Relaxed structures: P4/nmm HfSiS(001) on P41212 Ti5Si4(001)

4 cells of HfSiS(001) on 1 of Ti5Si4(001), with [010] along [100]; the film is strained by −5.0% and −5.0% in the plane and +6.5% along its normal. The learned potential PET-MAD placed the film on the substrate, for up to three pairs of terminations. DFT then relaxed up to 6 Å on each side of the interface, with the rest of the substrate held and the rest of the film rigid, and the same atoms of each slab alone.

The interface (16 Hf, 16 S, 32 Si and 20 Ti atoms), relaxed in r2SCAN+rVV10:
84
Lattice="6.6787 0 0 0 6.6787 0 0 0 40.96" pbc="T T F"
Si 5.155 2.876 6.5
Ti 3.333 1.014 6.588
Si 1.514 5.889 6.88
Ti 6.627 1.047 7.343
Ti 3.359 4.354 7.407
Si 1.943 2.44 8.056
Si 4.739 6.331 8.126
Ti 6.653 4.37 8.399
Ti 4.477 2.185 8.916
Ti 2.342 0.051 9.356
Si 0.281 2.024 9.68
Si 4.305 4.701 9.817
Ti 2.358 3.323 10.414
Ti 5.69 0.028 10.465
Si 0.943 5.302 10.991
Si 3.647 1.339 11.184
Ti 5.646 3.322 11.549
Ti 1.143 1.143 11.938
Ti 3.322 5.646 12.328
Si 1.349 3.664 12.7
Si 5.293 0.951 12.881
Ti 0.016 5.683 13.382
Ti 3.293 2.334 13.503
Si 4.706 4.286 14.033
Si 1.982 0.284 14.258
Ti 0.038 2.372 14.493
Ti 2.184 4.475 15.006
Ti 4.377 6.666 15.382
Si 6.362 4.779 15.704
Si 2.331 2.007 15.865
Ti 4.429 3.241 16.419
Ti 1.212 6.626 16.818
Si 5.932 1.392 16.89
Si 3.115 5.162 17.293
Ti 0.808 3.455 17.509
Ti 5.411 5.618 17.875
S 1.94 0.377 19.489
S 5.388 3.684 19.471
S 1.997 3.68 19.61
S 5.314 0.392 19.715
Hf 3.651 5.386 20.643
Hf 0.336 2.044 20.687
Hf 3.631 2.029 20.678
Hf 0.337 5.372 20.654
Si 0.313 0.364 22.831
Si 3.651 0.361 22.822
Si 1.983 2.037 22.83
Si 5.321 2.039 22.821
Si 0.314 3.709 22.826
Si 3.655 3.711 22.81
Si 1.983 5.375 22.817
Si 5.325 5.374 22.812
Hf 1.982 0.366 24.997
Hf 5.322 0.366 24.997
Hf 1.982 3.705 24.997
Hf 5.322 3.705 24.997
S 0.312 2.036 26.002
S 3.652 2.036 26.002
S 0.312 5.376 26.002
S 3.652 5.376 26.002
S 1.98 0.366 28.16
S 5.319 0.366 28.16
S 1.98 3.705 28.16
S 5.319 3.705 28.16
Hf 0.311 2.035 29.167
Hf 3.65 2.035 29.167
Hf 0.311 5.375 29.167
Hf 3.65 5.375 29.167
Si 0.309 0.366 31.326
Si 3.648 0.366 31.326
Si 1.979 2.036 31.328
Si 5.318 2.036 31.328
Si 0.309 3.705 31.326
Si 3.648 3.705 31.326
Si 1.979 5.376 31.328
Si 5.318 5.376 31.328
Hf 1.98 0.366 33.474
Hf 5.32 0.366 33.474
Hf 1.98 3.705 33.474
Hf 5.32 3.705 33.474
S 0.31 2.035 34.536
S 3.649 2.035 34.536
S 0.31 5.374 34.536
S 3.649 5.374 34.536

The strained slab of P4/nmm HfSiS(001) alone (16 Hf, 16 S and 16 Si atoms), relaxed in r2SCAN+rVV10:
48
Lattice="6.6787 0 0 0 6.6787 0 0 0 28" pbc="T T F"
S 1.961 0.402 6.478
S 5.3 0.402 6.478
S 1.961 3.741 6.478
S 5.3 3.741 6.478
Hf 0.291 2.072 7.566
Hf 3.63 2.072 7.566
Hf 0.291 5.411 7.566
Hf 3.63 5.411 7.566
Si 0.291 0.402 9.737
Si 3.63 0.402 9.737
Si 1.961 2.072 9.737
Si 5.3 2.072 9.737
Si 0.291 3.742 9.737
Si 3.63 3.742 9.737
Si 1.961 5.411 9.737
Si 5.3 5.411 9.737
Hf 1.961 0.402 11.915
Hf 5.3 0.402 11.915
Hf 1.961 3.742 11.915
Hf 5.3 3.742 11.915
S 0.291 2.072 12.92
S 3.63 2.072 12.92
S 0.291 5.412 12.92
S 3.63 5.412 12.92
S 1.958 0.402 15.078
S 5.298 0.402 15.078
S 1.958 3.741 15.078
S 5.298 3.741 15.078
Hf 0.289 2.071 16.085
Hf 3.628 2.071 16.085
Hf 0.289 5.411 16.085
Hf 3.628 5.411 16.085
Si 0.287 0.402 18.244
Si 3.627 0.402 18.244
Si 1.957 2.072 18.246
Si 5.297 2.072 18.246
Si 0.287 3.741 18.244
Si 3.627 3.741 18.244
Si 1.957 5.412 18.246
Si 5.297 5.412 18.246
Hf 1.959 0.402 20.392
Hf 5.298 0.402 20.392
Hf 1.959 3.742 20.392
Hf 5.298 3.742 20.392
S 0.289 2.071 21.454
S 3.628 2.071 21.454
S 0.289 5.41 21.454
S 3.628 5.41 21.454

The interface (16 Hf, 16 S, 32 Si and 20 Ti atoms), relaxed in r2SCAN+rVV10:
84
Lattice="6.6787 0 0 0 6.6787 0 0 0 40.96" pbc="T T F"
Si 1.491 5.889 6.583
Ti 6.576 0.994 6.893
Ti 3.288 4.314 6.967
Si 1.992 2.284 7.476
Si 4.603 6.37 7.564
Ti 6.668 4.422 8.1
Ti 4.501 2.222 8.371
Ti 2.328 0.037 8.928
Si 0.287 2.022 9.163
Si 4.299 4.702 9.307
Ti 5.675 0.031 9.947
Ti 2.348 3.311 9.887
Si 0.927 5.298 10.522
Si 3.656 1.354 10.681
Ti 5.639 3.318 11.047
Ti 1.143 1.149 11.448
Ti 3.322 5.646 11.831
Si 1.33 3.642 12.209
Si 5.304 0.951 12.38
Ti 0.021 5.679 12.933
Ti 3.304 2.339 13.004
Si 4.717 4.288 13.517
Si 2.006 0.283 13.715
Ti 0.028 2.333 14.058
Ti 2.181 4.46 14.517
Ti 4.363 6.639 14.822
Si 6.327 4.724 15.28
Si 2.373 1.936 15.412
Ti 4.351 3.305 15.872
Ti 1.098 6.56 16.076
Si 5.856 1.32 16.38
Si 3.107 5.305 16.823
Ti 0.977 3.386 17.069
Ti 3.479 1.004 17.629
Ti 5.428 5.645 17.66
Si 5.349 2.947 18.037
S 1.765 0.877 19.417
S 1.73 4.197 19.433
S 5.106 0.777 19.552
S 5.081 4.323 19.764
Hf 0.101 2.549 20.583
Hf 3.4 2.53 20.627
Hf 3.372 5.903 20.631
Hf 0.127 5.893 20.657
Si 0.085 0.884 22.778
Si 3.421 0.881 22.785
Si 1.753 2.547 22.776
Si 5.093 2.547 22.766
Si 0.089 4.214 22.788
Si 3.417 4.217 22.784
Si 1.756 5.891 22.804
Si 5.091 5.89 22.788
Hf 1.753 0.879 24.959
Hf 5.093 0.879 24.959
Hf 1.753 4.219 24.959
Hf 5.093 4.219 24.959
S 0.084 2.55 25.964
S 3.423 2.55 25.964
S 0.084 5.889 25.964
S 3.423 5.889 25.964
S 1.751 0.879 28.122
S 5.09 0.879 28.122
S 1.751 4.218 28.122
S 5.09 4.218 28.122
Hf 0.082 2.548 29.129
Hf 3.421 2.548 29.129
Hf 0.082 5.888 29.129
Hf 3.421 5.888 29.129
Si 0.08 0.879 31.288
Si 3.419 0.879 31.288
Si 1.75 2.55 31.29
Si 5.089 2.55 31.29
Si 0.08 4.219 31.288
Si 3.419 4.219 31.288
Si 1.75 5.889 31.29
Si 5.089 5.889 31.29
Hf 1.751 0.879 33.436
Hf 5.091 0.879 33.436
Hf 1.751 4.219 33.436
Hf 5.091 4.219 33.436
S 0.081 2.548 34.498
S 3.421 2.548 34.498
S 0.081 5.887 34.498
S 3.421 5.887 34.498

The interface (16 Hf, 16 S, 32 Si and 20 Ti atoms), relaxed in r2SCAN+rVV10:
84
Lattice="6.6787 0 0 0 6.6787 0 0 0 40.96" pbc="T T F"
Ti 2.132 4.404 6.546
Si 6.331 4.856 7.004
Ti 4.28 6.627 7.121
Si 2.535 1.927 7.322
Ti 4.421 3.428 7.874
Ti 1.062 0.031 7.976
Si 5.739 1.372 8.593
Si 3 5.273 8.728
Ti 1.044 3.377 8.987
Ti 5.541 5.537 9.448
Ti 3.379 1.022 9.874
Si 5.352 3.057 10.225
Si 1.37 5.729 10.402
Ti 6.655 0.992 10.952
Ti 3.367 4.324 11.044
Si 1.964 2.391 11.547
Si 4.679 6.374 11.725
Ti 6.662 4.372 12.103
Ti 4.483 2.196 12.492
Ti 2.332 0.015 12.954
Si 0.334 1.99 13.26
Si 4.322 4.697 13.416
Ti 5.667 0.054 14.032
Ti 2.337 3.343 13.956
Si 0.9 5.309 14.628
Si 3.625 1.386 14.832
Ti 5.721 3.259 15.091
Ti 1.142 1.154 15.599
Ti 3.371 5.551 15.701
Si 1.457 3.714 16.305
Si 5.307 0.849 16.411
Si 4.754 4.342 17.33
Ti 3.388 2.357 17.417
Ti 0.126 5.672 17.355
Si 2.378 0.166 17.631
Ti 6.65 2.417 17.825
S 1.617 5.701 19.511
S 5.019 5.745 19.516
S 1.651 2.435 19.565
S 4.971 2.355 19.558
Hf 3.313 0.706 20.578
Hf 6.659 0.702 20.63
Hf 3.333 4.069 20.615
Hf 6.64 4.07 20.63
Si 1.649 0.716 22.768
Si 4.985 0.714 22.768
Si 3.315 2.384 22.761
Si 6.656 2.385 22.775
Si 1.647 4.057 22.768
Si 4.985 4.055 22.781
Si 3.317 5.727 22.767
Si 6.657 5.727 22.78
Hf 1.646 2.386 24.946
Hf 4.986 2.386 24.946
Hf 1.646 5.725 24.946
Hf 4.986 5.725 24.946
S 3.316 0.717 25.952
S 6.655 0.717 25.952
S 3.316 4.056 25.952
S 6.655 4.056 25.952
S 1.644 2.386 28.11
S 4.984 2.386 28.11
S 1.644 5.725 28.11
S 4.984 5.725 28.11
Hf 3.314 0.716 29.117
Hf 6.654 0.716 29.117
Hf 3.314 4.055 29.117
Hf 6.654 4.055 29.117
Si 1.643 0.717 31.277
Si 4.982 0.717 31.277
Si 3.312 2.386 31.276
Si 6.652 2.386 31.276
Si 1.643 4.056 31.277
Si 4.982 4.056 31.277
Si 3.312 5.725 31.276
Si 6.652 5.725 31.276
Hf 1.645 2.386 33.424
Hf 4.984 2.386 33.424
Hf 1.645 5.725 33.424
Hf 4.984 5.725 33.424
S 3.314 0.715 34.486
S 6.653 0.715 34.486
S 3.314 4.055 34.486
S 6.653 4.055 34.486
